Relaxed point defects in Ga2MoO6 (P42/mnm)

Each is one defect in a periodic cell, named by the atoms that it adds and removes. Nearby atoms may have rearranged, and its site needn't be the most stable one. Unless it was free, the lattice is the bulk crystal's, which may come from another functional.

One interstitial H atom (Ga20HMo10O60, charge +1), loosely relaxed in r2SCAN:
91
Lattice="4.58 0 -8.8531 9.1599 4.58 0 4.58 -9.1599 0" pbc="T T T"
O 7.792 -1.419 -8.85
O 7.909 -6.02 -8.847
O 12.414 -5.966 -8.843
Mo 13.774 -4.569 -8.844
Mo 9.204 -4.497 -8.847
O 10.535 -3.17 -8.843
O 15.117 -3.2 -8.843
O 12.385 -1.379 -8.842
Mo 9.132 -0.062 -8.844
Mo 13.748 -0.017 -8.843
O 10.485 1.336 -8.843
O 15.089 1.375 -8.838
O 12.327 3.094 -8.84
Mo 13.592 4.365 -8.842
O 8.247 -8.327 -7.451
O 5.494 -0.883 -7.451
Ga 11.508 -6.836 -7.37
O 14.666 -5.479 -7.419
O 10.113 -5.435 -7.43
O 8.264 -3.704 -7.425
O 12.852 -3.697 -7.423
Ga 6.869 -2.316 -7.384
Ga 11.489 -2.276 -7.374
Ga 16.071 -2.274 -7.403
O 10.053 -0.903 -7.42
O 14.666 -0.888 -7.435
O 8.221 0.865 -7.442
O 12.825 0.877 -7.416
Ga 11.357 2.18 -7.354
Ga 9.178 -4.601 -5.866
Ga 13.759 -4.571 -5.863
O 15.141 -3.172 -5.859
O 7.767 -1.411 -5.854
Ga 4.611 0.026 -5.865
Ga 9.137 -0.014 -5.862
Ga 13.743 0.007 -5.868
O 5.975 1.419 -5.855
O 7.804 -5.993 -5.849
O 12.389 -5.983 -5.828
O 5.97 -3.186 -5.85
O 10.558 -3.179 -5.839
O 12.372 -1.398 -5.831
O 10.514 1.369 -5.805
O 12.354 3.154 -5.846
O 8.213 -8.27 -4.43
Mo 6.866 -6.879 -4.431
O 5.529 -5.498 -4.429
O 10.123 -5.486 -4.416
O 8.242 -3.661 -4.425
O 12.818 -3.669 -4.413
Mo 6.876 -2.298 -4.412
Mo 11.441 -2.295 -4.413
O 5.506 -0.93 -4.429
O 10.09 -0.934 -4.411
O 8.216 0.904 -4.415
O 12.82 0.92 -4.407
Mo 6.897 2.304 -4.415
Mo 11.485 2.307 -4.419
O 10.115 3.676 -4.408
O 5.978 -7.74 -2.988
O 7.814 -5.979 -3.026
O 12.359 -6.008 -2.988
Ga 4.599 -4.601 -2.973
Ga 9.177 -4.577 -2.971
Ga 13.752 -4.565 -2.97
O 5.974 -3.181 -2.996
O 10.567 -3.181 -2.979
O 3.19 -1.416 -2.973
O 7.786 -1.397 -3.004
O 12.376 -1.406 -2.99
Ga 4.567 -0.007 -2.976
Ga 9.173 0.014 -2.968
O 5.933 1.38 -3.018
O 10.541 1.398 -2.987
Ga 6.947 -6.821 -1.475
Ga 6.902 -2.275 -1.454
Ga 6.781 2.182 -1.476
O 10.085 -5.48 -1.407
O 5.533 -5.437 -1.412
O 12.822 -3.753 -1.39
O 3.678 -3.707 -1.407
O 8.268 -3.699 -1.41
Ga 2.267 -2.327 -1.45
Ga 11.488 -2.281 -1.437
O 5.472 -0.904 -1.421
O 10.08 -0.892 -1.399
O 3.639 0.863 -1.403
O 8.244 0.874 -1.412
O 10.067 3.697 -1.391
O 5.819 -7.652 0
H 5.054 -7.027 -0.003

One interstitial H atom (Ga20HMo10O60, charge +1), loosely relaxed in HSE06:
91
Lattice="4.58 0 -8.8531 9.1599 4.58 0 4.58 -9.1599 0" pbc="T T T"
O 7.873 -5.98 -8.85
O 12.417 -5.937 -8.84
Mo 13.79 -4.557 -8.842
Mo 9.205 -4.487 -8.847
O 10.545 -3.188 -8.842
O 15.127 -3.214 -8.842
O 12.377 -1.369 -8.843
Mo 9.105 -0.083 -8.847
Mo 13.751 -0.024 -8.84
O 10.481 1.314 -8.846
O 15.087 1.362 -8.83
O 12.324 3.11 -8.836
Mo 13.583 4.35 -8.84
O 8.267 -8.317 -7.46
O 5.474 -0.888 -7.46
O 8.23 0.868 -7.464
Ga 11.516 -6.827 -7.383
O 14.66 -5.481 -7.428
O 10.089 -5.442 -7.44
O 8.282 -3.695 -7.441
O 12.878 -3.694 -7.429
Ga 6.857 -2.321 -7.379
Ga 11.506 -2.267 -7.374
Ga 16.09 -2.261 -7.413
O 10.03 -0.909 -7.439
O 14.641 -0.892 -7.446
O 12.83 0.88 -7.426
Ga 11.307 2.129 -7.353
Ga 9.182 -4.619 -5.86
Ga 13.766 -4.574 -5.853
Ga 9.132 -0.016 -5.858
Ga 13.726 0.008 -5.861
Ga 4.628 0.059 -5.867
O 7.787 -5.984 -5.839
O 12.377 -5.981 -5.83
O 5.981 -3.193 -5.834
O 10.577 -3.18 -5.825
O 15.16 -3.171 -5.845
O 7.756 -1.412 -5.845
O 12.353 -1.395 -5.82
O 5.996 1.427 -5.84
O 10.517 1.358 -5.796
O 12.328 3.144 -5.819
O 8.222 -8.254 -4.436
Mo 6.854 -6.884 -4.434
O 5.525 -5.509 -4.433
O 10.122 -5.498 -4.413
O 12.824 -3.656 -4.413
O 8.248 -3.646 -4.428
Mo 6.878 -2.304 -4.409
Mo 11.423 -2.296 -4.409
O 5.502 -0.942 -4.442
O 10.086 -0.95 -4.406
O 8.217 0.917 -4.416
O 12.82 0.931 -4.395
Mo 6.914 2.315 -4.418
Mo 11.506 2.325 -4.418
O 10.105 3.663 -4.396
O 6.003 -7.734 -3.012
O 7.803 -5.972 -3.029
O 12.339 -6.014 -3.01
Ga 4.599 -4.62 -2.972
Ga 9.177 -4.585 -2.973
Ga 13.749 -4.547 -2.973
O 5.987 -3.182 -3.014
O 10.58 -3.182 -2.991
O 3.174 -1.415 -2.986
O 7.771 -1.39 -3.016
O 12.361 -1.405 -3.001
Ga 4.578 0.002 -2.989
Ga 9.176 0.034 -2.967
O 5.948 1.373 -3.024
O 10.552 1.392 -2.988
Ga 6.978 -6.801 -1.47
Ga 6.914 -2.269 -1.453
Ga 6.745 2.143 -1.474
O 10.082 -5.484 -1.388
O 5.514 -5.444 -1.402
O 3.698 -3.692 -1.389
O 8.29 -3.693 -1.398
O 12.844 -3.747 -1.385
Ga 2.242 -2.344 -1.449
Ga 11.506 -2.273 -1.429
O 5.448 -0.909 -1.413
O 10.058 -0.894 -1.379
O 3.656 0.865 -1.395
O 8.253 0.88 -1.394
O 10.042 3.69 -1.379
O 5.857 -7.665 -0.01
H 5.107 -7.045 -0.025
O 3.192 -1.409 -0.001

One interstitial H atom (Ga20HMo10O60, atomic moments summing to 1 μB), loosely relaxed in HSE06:
91
Lattice="4.58 0 -8.8531 9.1599 4.58 0 4.58 -9.1599 0" pbc="T T T"
O 12.413 -5.936 -8.834
Mo 13.805 -4.564 -8.843
Mo 9.169 -4.452 -8.845
O 10.537 -3.18 -8.843
O 15.158 -3.237 -8.839
O 12.381 -1.379 -8.843
Mo 9.09 -0.078 -8.847
Mo 13.773 -0.052 -8.841
O 10.48 1.311 -8.847
O 15.07 1.368 -8.833
O 12.313 3.108 -8.839
Mo 13.556 4.354 -8.844
O 8.256 -3.667 -7.453
O 14.668 -0.912 -7.454
O 8.217 0.873 -7.466
O 8.271 -8.314 -7.37
Ga 11.494 -6.816 -7.386
O 14.656 -5.484 -7.425
O 10.08 -5.424 -7.439
O 12.888 -3.691 -7.433
Ga 6.795 -2.262 -7.385
Ga 11.5 -2.275 -7.372
Ga 16.147 -2.297 -7.407
O 5.47 -0.886 -7.375
O 10.02 -0.909 -7.448
O 12.847 0.854 -7.425
Ga 11.32 2.114 -7.356
Ga 9.201 -4.601 -5.86
Ga 13.764 -4.58 -5.855
Ga 9.158 0 -5.857
Ga 13.716 -0.013 -5.86
Ga 4.65 0.058 -5.888
O 7.805 -5.961 -5.821
O 12.383 -5.973 -5.838
O 5.981 -3.203 -5.817
O 10.582 -3.174 -5.839
O 15.156 -3.17 -5.837
O 7.769 -1.399 -5.822
O 12.351 -1.406 -5.833
O 10.52 1.348 -5.816
O 6.008 1.444 -5.824
O 12.302 3.1 -5.832
O 8.224 -8.257 -4.435
Mo 6.86 -6.898 -4.449
Mo 11.512 -6.832 -4.422
O 5.528 -5.507 -4.44
O 10.135 -5.49 -4.41
O 12.83 -3.659 -4.414
O 8.254 -3.643 -4.429
Mo 6.879 -2.301 -4.432
Mo 11.436 -2.301 -4.39
O 10.088 -0.957 -4.407
O 5.506 -0.944 -4.431
O 8.223 0.919 -4.42
O 12.831 0.925 -4.39
Mo 11.52 2.329 -4.402
O 10.113 3.664 -4.406
O 6.029 -7.698 -3.011
O 7.809 -5.963 -3.015
O 12.327 -6.037 -2.997
Ga 4.63 -4.605 -2.975
Ga 9.16 -4.598 -2.976
Ga 13.771 -4.556 -2.953
O 6 -3.171 -2.998
O 10.569 -3.193 -3.011
O 3.187 -1.411 -2.998
O 7.776 -1.397 -3.004
O 12.367 -1.394 -3.021
Ga 4.596 0.019 -2.987
Ga 9.167 0.013 -2.97
O 5.951 1.374 -3.017
O 10.548 1.369 -3.012
Ga 6.97 -6.773 -1.469
O 12.848 -3.735 -1.468
Ga 2.174 -2.299 -1.455
Ga 6.909 -2.268 -1.458
Ga 6.762 2.13 -1.47
O 10.048 3.697 -1.462
O 10.08 -5.489 -1.386
O 5.501 -5.422 -1.407
O 3.674 -3.676 -1.385
O 8.298 -3.69 -1.386
Ga 11.546 -2.318 -1.43
O 5.439 -0.905 -1.409
O 10.083 -0.923 -1.372
O 3.65 0.871 -1.395
O 8.266 0.856 -1.394
O 5.834 -7.655 -0.011
H 5.081 -7.033 -0.03
O 3.313 -5.987 0.001
O 3.171 -1.393 -0.005

One interstitial B atom (BGa20Mo10O60, charge +3), loosely relaxed in r2SCAN:
91
Lattice="4.58 0 -8.8531 9.1599 4.58 0 4.58 -9.1599 0" pbc="T T T"
O 12.358 -1.363 -8.819
Mo 13.71 0.012 -8.829
O 10.461 1.346 -8.781
O 12.435 3.221 -8.812
O 8.303 -8.302 -7.428
Ga 11.437 -6.754 -7.444
O 10.033 -5.468 -7.434
O 14.65 -5.469 -7.429
O 8.286 -3.683 -7.432
O 12.849 -3.707 -7.44
Ga 6.876 -2.416 -7.435
Ga 11.452 -2.324 -7.397
Ga 16.028 -2.269 -7.417
O 10.008 -0.866 -7.409
O 14.641 -0.87 -7.431
O 5.783 -0.732 -7.358
O 12.835 0.901 -7.417
Ga 11.45 2.299 -7.377
O 7.963 0.725 -7.349
B 6.87 0.001 -6.64
O 7.761 -5.952 -5.871
O 12.305 -6.02 -5.864
Ga 9.157 -4.576 -5.896
Ga 13.754 -4.575 -5.894
O 5.998 -3.15 -5.859
O 10.558 -3.202 -5.857
O 15.147 -3.174 -5.859
O 7.595 -1.092 -5.925
Ga 4.466 -0.014 -5.855
Ga 13.713 -0.002 -5.877
O 6.138 1.089 -5.934
O 12.35 3.16 -5.856
O 12.325 -1.394 -5.845
Ga 9.279 0.012 -5.83
O 10.564 1.409 -5.848
Mo 6.861 -6.818 -4.459
O 10.098 -5.562 -4.474
O 8.226 -3.588 -4.474
O 10.086 3.653 -4.452
O 8.249 -8.191 -4.442
O 5.491 -5.485 -4.433
O 12.829 -3.67 -4.437
Mo 11.447 -2.326 -4.438
O 5.442 -0.982 -4.398
O 10.058 -0.961 -4.4
O 12.825 0.927 -4.415
O 8.287 0.983 -4.396
Mo 11.461 2.281 -4.396
Mo 6.749 -2.356 -4.322
Mo 6.995 2.365 -4.31
O 6.004 -7.732 -3.006
O 7.782 -5.941 -3.032
O 12.386 -5.929 -2.963
Ga 4.51 -4.638 -2.973
Ga 9.177 -4.59 -3.002
Ga 13.851 -4.538 -3.023
O 5.952 -3.232 -2.961
O 10.556 -3.222 -3.012
O 3.181 -1.368 -3.009
O 7.732 -1.389 -3.016
O 12.321 -1.42 -2.996
Ga 9.143 -0.022 -2.955
Ga 4.543 0.069 -3.008
O 5.992 1.386 -3.02
O 10.54 1.385 -3.016
Ga 6.913 -6.854 -1.475
O 12.813 -3.664 -1.476
Ga 2.253 -2.296 -1.461
Ga 11.375 -2.236 -1.462
O 5.519 -0.923 -1.461
O 5.487 -5.468 -1.431
O 10.094 -5.496 -1.417
O 3.652 -3.69 -1.426
O 8.299 -3.701 -1.439
Ga 6.965 -2.328 -1.41
O 10.008 -0.888 -1.418
O 3.683 0.876 -1.392
O 8.219 0.895 -1.408
Ga 6.841 2.25 -1.373
O 10.079 3.714 -1.41
Mo 13.673 -4.456 -0.114
Mo 4.644 -0.139 -0.095
O 5.884 -7.736 -0.036
O 3.215 -5.956 -0.019
O 7.824 -5.964 -0.024
Mo 4.581 -4.585 -0.037
Mo 9.199 -4.587 -0.004
O 5.947 -3.205 -0.012
O 10.546 -3.213 -0.002
O 3.273 -1.429 -0.028
O 10.488 1.39 -0.018

One interstitial B atom (BGa20Mo10O60, charge +3), loosely relaxed in HSE06:
91
Lattice="4.58 0 -8.8531 9.1599 4.58 0 4.58 -9.1599 0" pbc="T T T"
O 12.375 -1.359 -8.812
Mo 13.711 0.034 -8.822
O 10.457 1.347 -8.773
O 12.433 3.222 -8.813
O 8.31 -8.322 -7.446
Ga 11.432 -6.762 -7.444
O 10.027 -5.464 -7.447
O 14.637 -5.461 -7.439
O 8.294 -3.684 -7.445
O 12.862 -3.72 -7.445
Ga 6.885 -2.408 -7.422
Ga 11.475 -2.332 -7.401
Ga 16.019 -2.263 -7.431
O 14.636 -0.862 -7.442
O 9.997 -0.845 -7.422
O 5.796 -0.743 -7.361
O 7.941 0.733 -7.357
O 12.845 0.893 -7.423
Ga 11.447 2.3 -7.373
B 6.866 0.001 -6.642
O 7.753 -5.956 -5.863
O 12.28 -6.036 -5.851
Ga 9.158 -4.572 -5.895
Ga 13.752 -4.566 -5.889
O 7.601 -1.075 -5.922
Ga 4.466 -0.02 -5.862
Ga 13.708 -0.015 -5.871
O 6.125 1.073 -5.932
O 10.569 -3.193 -5.85
O 15.151 -3.16 -5.85
O 6.012 -3.135 -5.841
O 12.324 -1.406 -5.831
Ga 9.272 0.017 -5.833
O 10.566 1.415 -5.834
O 12.35 3.147 -5.847
O 8.236 -8.191 -4.457
Mo 6.866 -6.806 -4.47
O 10.099 -5.556 -4.468
O 8.216 -3.581 -4.479
O 10.089 3.65 -4.465
O 5.496 -5.489 -4.43
O 12.822 -3.666 -4.429
Mo 11.435 -2.336 -4.441
O 5.45 -0.99 -4.373
O 10.071 -0.96 -4.409
O 12.822 0.921 -4.417
O 8.276 0.992 -4.375
Mo 11.466 2.277 -4.383
Mo 6.73 -2.359 -4.307
Mo 7.002 2.368 -4.301
O 6.012 -7.717 -3.015
O 7.776 -5.95 -3.049
O 12.379 -5.927 -2.988
Ga 4.486 -4.658 -2.974
Ga 9.168 -4.585 -3.019
Ga 13.891 -4.534 -3.036
O 5.953 -3.235 -2.977
O 10.553 -3.207 -3.028
O 3.179 -1.373 -3.037
O 7.731 -1.407 -3.008
O 12.312 -1.43 -2.999
Ga 9.135 -0.045 -2.964
Ga 4.539 0.107 -3.024
O 5.993 1.403 -3.017
O 10.549 1.39 -3.03
Ga 6.93 -6.87 -1.473
O 12.809 -3.676 -1.458
Ga 2.239 -2.287 -1.451
Ga 11.359 -2.208 -1.458
O 5.48 -5.461 -1.414
O 10.09 -5.492 -1.399
O 3.656 -3.691 -1.41
O 8.309 -3.717 -1.433
Ga 7.006 -2.338 -1.393
O 5.526 -0.919 -1.429
O 10.002 -0.869 -1.413
O 3.704 0.876 -1.401
O 8.232 0.894 -1.385
O 10.064 3.708 -1.421
Ga 6.826 2.233 -1.349
O 5.868 -7.751 -0.055
Mo 13.667 -4.452 -0.123
Mo 4.647 -0.154 -0.101
O 3.22 -5.951 -0.014
O 7.82 -5.958 -0.025
Mo 4.588 -4.583 -0.046
Mo 9.209 -4.605 -0.006
O 5.955 -3.207 -0.01
O 10.537 -3.217 -0.011
O 3.284 -1.419 -0.045
O 10.493 1.384 -0.008

One interstitial B atom (BGa20Mo10O60, charge +2, atomic moments summing to 1 μB), loosely relaxed in HSE06:
91
Lattice="4.58 0 -8.8531 9.1599 4.58 0 4.58 -9.1599 0" pbc="T T T"
O 15.121 -3.217 -8.847
O 12.368 -1.358 -8.813
Mo 13.702 0.031 -8.816
O 10.455 1.344 -8.775
O 12.446 3.217 -8.81
Ga 11.444 -6.758 -7.455
O 10.026 -5.472 -7.46
O 8.286 -3.68 -7.457
O 8.311 -8.311 -7.441
O 14.646 -5.465 -7.43
O 12.884 -3.754 -7.45
Ga 6.876 -2.413 -7.422
Ga 11.491 -2.362 -7.384
Ga 16.037 -2.246 -7.429
O 14.648 -0.853 -7.449
O 9.959 -0.821 -7.428
O 5.792 -0.742 -7.362
O 7.933 0.739 -7.354
O 12.831 0.905 -7.438
Ga 11.438 2.308 -7.374
B 6.863 0.002 -6.637
O 12.287 -6.045 -5.852
O 7.772 -5.924 -5.852
Ga 13.761 -4.565 -5.889
Ga 9.202 -4.521 -5.901
O 10.565 -3.196 -5.93
O 12.314 -1.409 -5.93
O 7.596 -1.082 -5.923
Ga 13.647 -0.066 -5.88
Ga 4.459 -0.019 -5.852
O 6.119 1.07 -5.923
O 5.991 -3.142 -5.839
O 15.169 -3.145 -5.85
Ga 9.269 0.005 -5.812
O 10.56 1.415 -5.834
O 12.357 3.138 -5.846
O 8.24 -8.18 -4.457
Mo 6.875 -6.778 -4.477
O 10.113 -5.551 -4.471
O 8.212 -3.559 -4.483
O 10.099 3.65 -4.471
O 5.487 -5.494 -4.432
O 12.838 -3.668 -4.428
Mo 11.447 -2.342 -4.43
O 5.446 -0.989 -4.367
O 10.07 -0.968 -4.399
O 12.806 0.905 -4.418
O 8.273 0.986 -4.371
Mo 11.465 2.265 -4.381
Mo 6.711 -2.378 -4.312
Mo 7.002 2.375 -4.301
O 7.793 -5.923 -3.055
O 6.03 -7.699 -3.016
O 12.384 -5.928 -2.991
Ga 4.451 -4.686 -2.968
Ga 9.201 -4.551 -3.021
Ga 13.914 -4.528 -3.04
O 5.937 -3.252 -2.987
O 3.18 -1.378 -3.046
O 7.71 -1.416 -2.995
Ga 9.124 -0.067 -2.966
Ga 4.535 0.118 -3.023
O 5.997 1.407 -3.013
O 10.546 1.389 -3.03
O 10.549 -3.22 -2.935
O 12.315 -1.438 -2.917
Ga 6.949 -6.866 -1.479
Ga 11.341 -2.21 -1.471
O 5.489 -5.457 -1.405
O 10.108 -5.504 -1.379
O 3.653 -3.683 -1.403
O 8.299 -3.721 -1.416
O 12.832 -3.704 -1.445
Ga 2.228 -2.283 -1.45
Ga 7 -2.326 -1.393
O 5.517 -0.918 -1.433
O 9.98 -0.854 -1.404
O 3.703 0.877 -1.417
O 8.227 0.894 -1.392
O 10.069 3.711 -1.446
Ga 6.83 2.218 -1.347
O 5.875 -7.756 -0.057
Mo 13.673 -4.456 -0.11
O 3.273 -1.41 -0.052
Mo 4.644 -0.16 -0.098
O 3.221 -5.952 -0.013
O 7.832 -5.967 -0.031
Mo 4.591 -4.582 -0.05
Mo 9.222 -4.596 -0.019
O 5.953 -3.202 -0.021
O 10.481 1.395 -0.008

One interstitial Ag atom (AgGa20Mo10O60, charge +1), loosely relaxed in r2SCAN:
91
Lattice="4.58 0 -8.8531 9.1599 4.58 0 4.58 -9.1599 0" pbc="T T T"
O 15.094 -3.133 -8.851
O 12.528 -5.967 -8.823
O 10.319 1.459 -8.737
O 10.039 -0.936 -7.467
O 8.253 -8.313 -7.448
Ag 10.776 -7.089 -7.354
O 14.703 -5.395 -7.406
O 9.943 -5.198 -7.417
O 12.853 -3.705 -7.436
O 8.156 -3.622 -7.439
Ga 6.768 -2.337 -7.404
Ga 11.437 -2.301 -7.418
Ga 16.124 -2.237 -7.381
O 5.45 -0.898 -7.434
O 14.651 -0.907 -7.449
O 8.154 0.685 -7.416
O 12.815 0.791 -7.43
Ga 11.589 2.236 -7.413
Ga 8.908 2.356 -7.351
O 10.355 1.468 -5.99
Ga 8.999 -4.469 -5.884
Ga 13.795 -4.464 -5.856
O 10.499 -3.141 -5.864
O 15.128 -3.108 -5.89
O 12.349 -1.458 -5.871
Ga 4.453 -0.096 -5.891
Ga 9.16 -0.123 -5.862
Ga 13.702 -0.071 -5.89
O 12.313 3.087 -5.865
O 7.779 -5.979 -5.839
O 12.55 -6.021 -5.835
O 5.893 -3.216 -5.835
O 7.728 -1.455 -5.82
O 5.834 1.203 -5.481
O 10.142 -5.471 -4.535
O 12.706 0.876 -4.471
Mo 6.872 2.269 -4.472
O 8.113 -8.31 -4.436
Mo 6.807 -6.883 -4.388
O 5.499 -5.477 -4.414
O 8.176 -3.679 -4.368
O 12.771 -3.695 -4.425
Mo 6.778 -2.315 -4.443
Mo 11.407 -2.329 -4.434
O 5.416 -0.995 -4.398
O 10.08 -0.935 -4.412
O 8.202 0.874 -4.449
Mo 11.423 2.296 -4.372
O 10.121 3.687 -4.421
O 5.881 -7.765 -3.084
Ga 9.224 -4.66 -3.056
O 10.456 1.351 -3.067
O 12.299 -6.053 -2.979
O 7.826 -6.013 -2.995
Ga 13.649 -4.656 -2.99
Ga 4.529 -4.568 -2.986
O 5.908 -3.186 -2.983
O 10.52 -3.186 -3.021
O 3.176 -1.439 -3.026
O 7.718 -1.41 -3.008
O 12.362 -1.412 -3.031
Ga 9.069 -0.039 -2.985
Ga 4.569 0.087 -3.027
O 5.926 1.431 -2.931
O 12.675 -3.796 -1.452
O 3.602 -3.683 -1.46
O 8.202 -3.688 -1.495
Ga 2.187 -2.404 -1.482
Ga 6.836 -2.263 -1.499
Ga 11.51 -2.24 -1.488
O 10.063 -0.919 -1.455
O 9.992 3.546 -1.494
Ga 6.981 -6.789 -1.417
O 5.524 -5.444 -1.447
O 10.081 -5.385 -1.41
O 5.492 -0.871 -1.443
O 3.642 0.848 -1.439
O 8.173 0.817 -1.383
Ga 6.78 2.264 -1.431
O 5.818 -7.926 -0.411
Mo 9.15 -4.339 -0.123
O 5.931 -3.168 -0.056
O 3.149 -1.421 -0.053
Mo 4.496 -0.187 -0.079
Mo 9.137 4.532 -0.097
O 3.269 -5.98 -0.028
Mo 4.615 -4.558 -0.042
O 7.811 -1.454 -0.027
Mo 9.151 -0.064 -0.028
O 10.447 1.345 -0.016
O 7.792 3.125 -0.035

One interstitial Ag atom (AgGa20Mo10O60, charge +3), loosely relaxed in r2SCAN:
91
Lattice="4.58 0 -8.8531 9.1599 4.58 0 4.58 -9.1599 0" pbc="T T T"
O 10.529 -3.229 -8.85
O 7.736 -1.341 -8.694
O 14.652 -5.509 -7.463
O 12.875 -3.709 -7.459
O 14.601 -0.882 -7.477
O 12.836 0.916 -7.455
O 8.281 -8.302 -7.442
Ga 11.428 -6.55 -7.418
O 9.994 -5.383 -7.411
O 8.241 -3.715 -7.416
Ga 6.687 -2.711 -7.439
Ga 11.445 -2.359 -7.387
Ga 15.996 -2.253 -7.419
O 5.312 -1.112 -7.385
O 10.039 -0.873 -7.421
O 8.471 1.079 -7.376
Ga 11.515 2.357 -7.354
Ag 6.906 -0.04 -7.345
O 6.033 1.316 -6.036
O 7.752 -5.969 -5.879
Ga 13.807 -4.565 -5.898
Ga 9.147 -4.531 -5.881
O 15.168 -3.189 -5.885
O 12.32 -1.393 -5.895
Ga 4.481 -0.026 -5.852
Ga 13.684 -0.024 -5.874
O 10.65 1.406 -5.851
O 12.336 -5.925 -5.845
O 5.946 -3.272 -5.817
O 10.563 -3.172 -5.836
Ga 9.346 0.035 -5.822
O 12.32 3.199 -5.82
O 7.887 -1.424 -5.686
Mo 6.89 -6.806 -4.454
O 10.089 -5.583 -4.484
O 8.252 0.942 -4.464
O 10.093 3.643 -4.458
O 8.268 -8.195 -4.441
O 5.489 -5.535 -4.437
O 8.234 -3.701 -4.407
O 12.865 -3.623 -4.448
Mo 6.902 -2.274 -4.436
Mo 11.486 -2.304 -4.405
O 5.511 -0.941 -4.448
O 10.131 -0.902 -4.374
O 12.817 0.925 -4.398
Mo 6.95 2.337 -4.38
Mo 11.461 2.265 -4.361
Ga 13.86 -4.545 -3.052
O 10.563 -3.22 -3.053
O 6.019 -7.768 -3.001
O 7.769 -5.989 -3.002
O 12.391 -5.934 -3.038
Ga 4.612 -4.562 -2.989
Ga 9.177 -4.626 -3
O 5.983 -3.224 -2.969
O 3.187 -1.356 -2.964
O 7.738 -1.422 -2.965
O 12.361 -1.362 -2.992
Ga 4.561 0.024 -3.035
Ga 9.115 -0.021 -2.98
O 5.999 1.375 -3.048
O 10.511 1.419 -3.006
O 12.762 -3.64 -1.55
Ga 6.893 -6.915 -1.463
O 10.078 -5.521 -1.456
Ga 6.906 -2.43 -1.474
Ga 11.364 -2.188 -1.484
O 5.493 -0.959 -1.467
O 8.205 0.897 -1.453
Ga 6.886 2.311 -1.487
O 5.46 -5.484 -1.417
O 8.334 -3.71 -1.44
O 3.648 -3.594 -1.37
Ga 2.235 -2.196 -1.422
O 9.962 -0.924 -1.449
O 10.021 3.745 -1.396
O 3.718 0.859 -1.347
O 7.78 -5.921 -0.058
Mo 4.552 -4.568 -0.081
Mo 13.536 -4.432 -0.15
Mo 4.835 -0.021 -0.099
O 10.462 1.314 -0.134
O 5.841 -7.726 -0.024
O 3.193 -5.949 -0.025
Mo 9.203 -4.576 -0.014
O 10.563 -3.229 -0.029
O 7.729 -1.387 -0.014
Mo 9.05 -0.045 -0.018
O 6.031 1.339 -0.006
O 7.758 3.266 -0.035

One interstitial Ag atom (AgGa20Mo10O60, charge +2, atomic moments summing to 0.9 μB), loosely relaxed in r2SCAN:
91
Lattice="4.58 0 -8.8531 9.1599 4.58 0 4.58 -9.1599 0" pbc="T T T"
O 15.101 -3.141 -8.85
O 12.535 -5.962 -8.812
O 10.323 1.438 -8.733
O 8.284 -8.293 -7.46
O 8.196 -3.647 -7.459
O 10.005 -0.912 -7.467
O 14.64 -0.904 -7.453
Ag 10.776 -7.282 -7.39
O 9.942 -5.365 -7.432
O 14.707 -5.397 -7.399
O 12.866 -3.696 -7.438
Ga 6.784 -2.342 -7.396
Ga 11.438 -2.306 -7.413
Ga 16.119 -2.225 -7.386
O 5.46 -0.875 -7.447
O 8.101 0.713 -7.404
O 12.82 0.799 -7.43
Ga 11.575 2.204 -7.391
Ga 8.923 2.351 -7.355
O 10.339 1.472 -5.985
Ga 9.043 -4.513 -5.891
Ga 13.796 -4.453 -5.861
O 10.504 -3.155 -5.881
O 15.139 -3.105 -5.894
O 12.335 -1.443 -5.876
Ga 4.461 -0.102 -5.877
Ga 9.131 -0.097 -5.856
Ga 13.702 -0.055 -5.889
O 12.308 3.091 -5.867
O 7.778 -5.978 -5.842
O 12.524 -6.023 -5.844
O 5.898 -3.209 -5.841
O 7.726 -1.452 -5.835
O 5.813 1.266 -5.469
Mo 11.483 -6.844 -4.46
O 10.162 -5.448 -4.514
O 12.703 0.89 -4.47
O 8.108 -8.308 -4.438
Mo 6.805 -6.877 -4.386
O 5.493 -5.478 -4.42
O 8.185 -3.676 -4.393
O 12.765 -3.687 -4.434
Mo 6.801 -2.319 -4.441
Mo 11.397 -2.311 -4.441
O 5.427 -0.98 -4.403
O 10.067 -0.933 -4.421
O 8.188 0.882 -4.435
Mo 11.427 2.309 -4.358
O 10.113 3.692 -4.424
O 5.881 -7.757 -3.083
Ga 9.217 -4.646 -3.053
O 10.453 1.362 -3.052
O 7.826 -6.003 -2.997
O 12.313 -6.046 -2.958
Ga 4.53 -4.567 -2.993
Ga 13.662 -4.627 -3.005
O 5.909 -3.192 -2.989
O 10.518 -3.174 -3.023
O 3.171 -1.43 -3.018
O 7.719 -1.416 -3.007
O 12.358 -1.407 -3.035
Ga 9.066 -0.028 -2.981
Ga 4.579 0.11 -3.04
O 5.93 1.442 -2.933
O 12.68 -3.794 -1.453
O 3.61 -3.693 -1.451
O 8.209 -3.689 -1.498
Ga 2.183 -2.417 -1.469
Ga 6.838 -2.298 -1.494
Ga 11.493 -2.238 -1.498
O 5.489 -0.894 -1.472
O 10.048 -0.914 -1.456
O 10.006 3.578 -1.472
Ga 7.009 -6.773 -1.416
O 5.527 -5.429 -1.431
O 10.094 -5.383 -1.407
O 3.653 0.847 -1.417
O 8.174 0.836 -1.375
Ga 6.751 2.242 -1.42
O 5.816 -7.865 -0.418
Mo 9.155 -4.353 -0.12
Mo 4.532 -0.215 -0.105
Mo 9.083 4.495 -0.106
O 3.248 -5.975 -0.045
Mo 4.603 -4.577 -0.04
O 5.924 -3.183 -0.028
O 3.164 -1.425 -0.047
O 7.79 -1.444 -0.026
Mo 9.144 -0.07 -0.029
O 10.454 1.347 -0.002
O 7.782 3.128 -0.022
